Relaxed structures: PbHfO3/PbSnO3 on PbSnO3(001)

Each layer is strained to the substrate's lattice, and an alloy is one ordered cell. In a superlattice, the layers' middles were held while the interfaces relaxed.

Bulk PbHfO3, strained in its (001) plane, started from a⁻a⁻c⁻ tilts (PbHfO3), relaxed in r2SCAN:
{"group": "C2/c", "cell": {"a": 10.093, "b": 5.759, "c": 5.759, "beta": 124.47}, "sites": [["Hf", "4c", 0.25, 0.25, 0], ["O", "4e", 0, 0.2947, 0.75], ["O", "8f", 0.2321, 0.0458, 0.6866], ["Pb", "4e", 0, 0.2601, 0.25]]}

A superlattice of the two layers (11 Hf, 72 O, 24 Pb and 13 Sn atoms), relaxed in r2SCAN:
120
Lattice="5.759 0 0 0 5.759 0 0 0 49.1915" pbc="T T T"
Sn 2.881 2.879 0.026
Hf 0 5.755 0.022
O 4.171 1.305 0.29
O 4.459 4.171 0.288
O 0.342 0.042 2.081
Pb 5.74 2.795 2.073
O 2.527 2.92 2.074
Pb 2.896 5.678 2.066
O 4.096 1.217 3.896
O 4.543 4.097 3.9
Hf 0.002 0 4.145
Hf 2.878 2.879 4.14
O 1.209 1.67 4.389
O 1.67 4.547 4.39
Pb 2.875 0.077 6.213
O 3.22 2.838 6.211
Pb 0.006 2.957 6.213
O 5.416 5.721 6.216
O 1.221 1.657 8.034
O 1.659 4.537 8.034
Hf 0 0 8.286
Hf 2.88 2.88 8.286
O 4.1 1.222 8.538
O 4.538 4.102 8.538
O 0.347 0.041 10.357
Pb 5.75 2.801 10.357
O 2.533 2.92 10.357
Pb 2.888 5.68 10.357
O 4.1 1.222 12.177
O 4.538 4.102 12.177
Hf 0 0 12.429
Hf 2.88 2.88 12.429
O 1.221 1.657 12.681
O 1.659 4.537 12.681
Pb 2.871 0.079 14.5
O 3.226 2.839 14.5
Pb 0.009 2.958 14.5
O 5.412 5.718 14.5
O 1.222 1.658 16.321
O 1.659 4.537 16.324
Hf 0 0.002 16.572
Hf 2.881 2.88 16.572
O 4.101 1.223 16.823
O 4.539 4.103 16.822
O 0.344 0.043 18.645
Pb 5.754 2.806 18.646
O 2.538 2.915 18.646
Pb 2.886 5.685 18.644
O 4.104 1.226 20.458
O 4.538 4.106 20.463
Hf 5.756 0.003 20.713
Hf 2.885 2.88 20.713
O 1.225 1.657 20.957
O 1.658 4.536 20.952
Pb 2.841 0.065 22.784
O 3.217 2.846 22.784
Pb 0.039 2.948 22.786
O 5.426 5.731 22.784
O 1.279 1.595 24.522
O 1.605 4.475 24.523
Sn 2.883 2.874 24.813
Sn 5.758 5.756 24.814
O 4.159 1.276 25.099
O 4.484 4.155 25.095
O 0.37 0.024 26.846
Pb 5.717 2.805 26.847
O 2.512 2.91 26.846
Pb 2.923 5.677 26.847
O 4.171 1.29 28.59
O 4.469 4.169 28.59
Sn 2.881 2.875 28.879
Sn 0 5.756 28.879
O 1.293 1.581 29.166
O 1.588 4.46 29.167
Pb 2.832 0.068 30.91
O 3.248 2.849 30.91
Pb 0.048 2.95 30.909
O 5.391 5.726 30.91
O 1.3 1.577 32.649
O 1.579 4.456 32.649
Sn 0 0 32.942
Sn 2.88 2.88 32.942
O 4.18 1.303 33.235
O 4.459 4.182 33.235
O 0.37 0.029 34.973
Pb 5.709 2.81 34.973
O 2.51 2.909 34.973
Pb 2.929 5.69 34.973
O 4.18 1.303 36.711
O 4.459 4.182 36.711
Sn 0 0 37.004
Sn 2.88 2.88 37.004
O 1.3 1.577 37.298
O 1.579 4.456 37.298
Pb 2.83 0.069 39.036
Pb 0.05 2.949 39.036
O 3.249 2.85 39.036
O 5.389 5.73 39.036
O 1.296 1.579 40.779
O 1.584 4.458 40.777
Sn 2.882 2.877 41.067
Sn 5.758 5.756 41.065
O 4.173 1.294 41.356
O 4.467 4.173 41.356
O 0.37 0.028 43.098
Pb 5.719 2.799 43.094
O 2.513 2.912 43.099
Pb 2.922 5.68 43.098
O 4.155 1.273 44.846
O 4.492 4.147 44.852
Sn 2.883 2.875 45.132
Sn 0.002 5.752 45.127
O 1.278 1.6 45.416
O 1.617 4.484 45.417
Pb 2.84 0.06 47.162
O 3.256 2.845 47.161
Pb 0.034 2.917 47.16
O 5.437 5.752 47.151
O 1.303 1.596 48.957
O 1.607 4.468 48.964
